Relaxed structures from a DFT study of Si (Fd-3m); under a constant hydrostatic pressure of 8 GPa, in tension along [111]

They can include metastable forms, forms that only their symmetry keeps from distorting, and reference structures, such as a clean host or a free molecule. Many lattices were held, and may come from another functional.

The crystal (Si), relaxed in r2SCAN with its tensile strain held at 1% and its other strains free, under a hydrostatic pressure of 8 GPa:
{"group": "R-3m", "cell": {"a": 3.749, "c": 9.295}, "sites": [["Si", "6c", 0, 0, 0.3756]]}

The crystal (Si), relaxed in r2SCAN with its tensile strain held at 2.5% and its other strains free, under a hydrostatic pressure of 8 GPa:
{"group": "R-3m", "cell": {"a": 3.736, "c": 9.433}, "sites": [["Si", "6c", 0, 0, 0.3764]]}

The crystal (Si), relaxed in r2SCAN with its tensile strain held at 5% and its other strains free, under a hydrostatic pressure of 8 GPa:
{"group": "R-3m", "cell": {"a": 3.718, "c": 9.663}, "sites": [["Si", "6c", 0, 0, 0.1225]]}

The crystal (Si), relaxed in r2SCAN with its tensile strain held at 7.5% and its other strains free, under a hydrostatic pressure of 8 GPa:
{"group": "R-3m", "cell": {"a": 3.701, "c": 9.893}, "sites": [["Si", "6c", 0, 0, 0.1216]]}

The crystal (Si), relaxed in r2SCAN with its tensile strain held at 10% and its other strains free, under a hydrostatic pressure of 8 GPa:
{"group": "R-3m", "cell": {"a": 3.687, "c": 10.123}, "sites": [["Si", "6c", 0, 0, 0.1211]]}

The crystal (Si), relaxed in r2SCAN with its tensile strain held at 12.5% and its other strains free, under a hydrostatic pressure of 8 GPa:
{"group": "R-3m", "cell": {"a": 3.672, "c": 10.353}, "sites": [["Si", "6c", 0, 0, 0.1207]]}

The crystal (Si), relaxed in r2SCAN with its tensile strain held at 15% and its other strains free, under a hydrostatic pressure of 8 GPa:
{"group": "R-3m", "cell": {"a": 3.661, "c": 10.583}, "sites": [["Si", "6c", 0, 0, 0.3795]]}

The crystal (Si), relaxed in r2SCAN with its tensile strain held at 17.5% and its other strains free, under a hydrostatic pressure of 8 GPa:
{"group": "R-3m", "cell": {"a": 3.647, "c": 10.813}, "sites": [["Si", "6c", 0, 0, 0.3794]]}

The crystal (Si), relaxed in r2SCAN with its tensile strain held at 20% and its other strains free, under a hydrostatic pressure of 8 GPa:
{"group": "R-3m", "cell": {"a": 3.636, "c": 11.043}, "sites": [["Si", "6c", 0, 0, 0.3791]]}

The crystal (Si), relaxed in r2SCAN with its tensile strain held at 25% and its other strains free, under a hydrostatic pressure of 8 GPa:
{"group": "R-3m", "cell": {"a": 3.601, "c": 11.503}, "sites": [["Si", "6c", 0, 0, 0.1216]]}

The crystal (Si), relaxed in r2SCAN with its tensile strain held at 27.5% and its other strains free, under a hydrostatic pressure of 8 GPa:
{"group": "R-3m", "cell": {"a": 3.58, "c": 11.733}, "sites": [["Si", "6c", 0, 0, 0.3782]]}

The crystal (Si), relaxed in r2SCAN with its tensile strain held at 22.5% and its other strains free, under a hydrostatic pressure of 8 GPa:
{"group": "R-3m", "cell": {"a": 3.617, "c": 11.273}, "sites": [["Si", "6c", 0, 0, 0.1212]]}

The crystal (Si), relaxed in PBEsol with its tensile strain held at 1% and its other strains free, under a hydrostatic pressure of 8 GPa:
{"group": "R-3m", "cell": {"a": 3.742, "c": 9.28}, "sites": [["Si", "6c", 0, 0, 0.3756]]}

The crystal (Si), relaxed in PBEsol with its tensile strain held at 2.5% and its other strains free, under a hydrostatic pressure of 8 GPa:
{"group": "R-3m", "cell": {"a": 3.728, "c": 9.418}, "sites": [["Si", "6c", 0, 0, 0.3765]]}

The crystal (Si), relaxed in PBEsol with its tensile strain held at 5% and its other strains free, under a hydrostatic pressure of 8 GPa:
{"group": "R-3m", "cell": {"a": 3.707, "c": 9.648}, "sites": [["Si", "6c", 0, 0, 0.1222]]}

The crystal (Si), relaxed in PBEsol with its tensile strain held at 7.5% and its other strains free, under a hydrostatic pressure of 8 GPa:
{"group": "R-3m", "cell": {"a": 3.685, "c": 9.878}, "sites": [["Si", "6c", 0, 0, 0.121]]}

The crystal (Si), relaxed in PBEsol with its tensile strain held at 10% and its other strains free, under a hydrostatic pressure of 8 GPa:
{"group": "R-3m", "cell": {"a": 3.665, "c": 10.107}, "sites": [["Si", "6c", 0, 0, 0.3799]]}

The crystal (Si), relaxed in PBEsol with its tensile strain held at 12.5% and its other strains free, under a hydrostatic pressure of 8 GPa:
{"group": "R-3m", "cell": {"a": 3.642, "c": 10.337}, "sites": [["Si", "6c", 0, 0, 0.1192]]}

The crystal (Si), relaxed in PBEsol with its tensile strain held at 15% and its other strains free, under a hydrostatic pressure of 8 GPa:
{"group": "R-3m", "cell": {"a": 3.617, "c": 10.567}, "sites": [["Si", "6c", 0, 0, 0.1183]]}

The crystal (Si), relaxed in PBEsol with its tensile strain held at 17.5% and its other strains free, under a hydrostatic pressure of 8 GPa:
{"group": "R-3m", "cell": {"a": 3.59, "c": 10.796}, "sites": [["Si", "6c", 0, 0, 0.1177]]}

The crystal (Si), relaxed in PBEsol with its tensile strain held at 22.5% and its other strains free, under a hydrostatic pressure of 8 GPa:
{"group": "R-3m", "cell": {"a": 3.482, "c": 11.256}, "sites": [["Si", "6c", 0, 0, 0.1144]]}

The crystal (Si), relaxed in PBEsol with its tensile strain held at 20% and its other strains free, under a hydrostatic pressure of 8 GPa:
{"group": "R-3m", "cell": {"a": 3.549, "c": 11.026}, "sites": [["Si", "6c", 0, 0, 0.1166]]}

The crystal (Si), relaxed in PBEsol with its tensile strain held at 21.88% and its other strains free, under a hydrostatic pressure of 8 GPa:
{"group": "R-3m", "cell": {"a": 3.493, "c": 11.199}, "sites": [["Si", "6c", 0, 0, 0.1148]]}

The crystal (Si), relaxed in PBEsol with its tensile strain held at 21.25% and its other strains free, under a hydrostatic pressure of 8 GPa:
{"group": "R-3m", "cell": {"a": 3.511, "c": 11.141}, "sites": [["Si", "6c", 0, 0, 0.3847]]}

The crystal (Si), relaxed in PBEsol with its tensile strain held at 19.22% and its other strains free, under a hydrostatic pressure of 8 GPa:
{"group": "R-3m", "cell": {"a": 3.563, "c": 10.954}, "sites": [["Si", "6c", 0, 0, 0.383]]}

The crystal (Si), relaxed in RPBE with its tensile strain held at 1% and its other strains free, under a hydrostatic pressure of 8 GPa:
{"group": "R-3m", "cell": {"a": 3.778, "c": 9.367}, "sites": [["Si", "6c", 0, 0, 0.3756]]}

The crystal (Si), relaxed in RPBE with its tensile strain held at 2.5% and its other strains free, under a hydrostatic pressure of 8 GPa:
{"group": "R-3m", "cell": {"a": 3.765, "c": 9.506}, "sites": [["Si", "6c", 0, 0, 0.3764]]}

The crystal (Si), relaxed in RPBE with its tensile strain held at 5% and its other strains free, under a hydrostatic pressure of 8 GPa:
{"group": "R-3m", "cell": {"a": 3.747, "c": 9.738}, "sites": [["Si", "6c", 0, 0, 0.3775]]}

The crystal (Si), relaxed in RPBE with its tensile strain held at 7.5% and its other strains free, under a hydrostatic pressure of 8 GPa:
{"group": "R-3m", "cell": {"a": 3.73, "c": 9.97}, "sites": [["Si", "6c", 0, 0, 0.3784]]}

The crystal (Si), relaxed in RPBE with its tensile strain held at 10% and its other strains free, under a hydrostatic pressure of 8 GPa:
{"group": "R-3m", "cell": {"a": 3.714, "c": 10.202}, "sites": [["Si", "6c", 0, 0, 0.379]]}

The crystal (Si), relaxed in RPBE with its tensile strain held at 12.5% and its other strains free, under a hydrostatic pressure of 8 GPa:
{"group": "R-3m", "cell": {"a": 3.699, "c": 10.434}, "sites": [["Si", "6c", 0, 0, 0.3794]]}

The crystal (Si), relaxed in RPBE with its tensile strain held at 15% and its other strains free, under a hydrostatic pressure of 8 GPa:
{"group": "R-3m", "cell": {"a": 3.686, "c": 10.666}, "sites": [["Si", "6c", 0, 0, 0.3796]]}

The crystal (Si), relaxed in RPBE with its tensile strain held at 17.5% and its other strains free, under a hydrostatic pressure of 8 GPa:
{"group": "R-3m", "cell": {"a": 3.674, "c": 10.898}, "sites": [["Si", "6c", 0, 0, 0.3795]]}

The crystal (Si), relaxed in RPBE with its tensile strain held at 20% and its other strains free, under a hydrostatic pressure of 8 GPa:
{"group": "R-3m", "cell": {"a": 3.655, "c": 11.129}, "sites": [["Si", "6c", 0, 0, 0.3792]]}

The crystal (Si), relaxed in RPBE with its tensile strain held at 25% and its other strains free, under a hydrostatic pressure of 8 GPa:
{"group": "R-3m", "cell": {"a": 3.612, "c": 11.593}, "sites": [["Si", "6c", 0, 0, 0.1207]]}

The crystal (Si), relaxed in RPBE with its tensile strain held at 27.5% and its other strains free, under a hydrostatic pressure of 8 GPa:
{"group": "R-3m", "cell": {"a": 3.561, "c": 11.825}, "sites": [["Si", "6c", 0, 0, 0.1192]]}

The crystal (Si), relaxed in RPBE with its tensile strain held at 22.5% and its other strains free, under a hydrostatic pressure of 8 GPa:
{"group": "R-3m", "cell": {"a": 3.632, "c": 11.361}, "sites": [["Si", "6c", 0, 0, 0.3795]]}
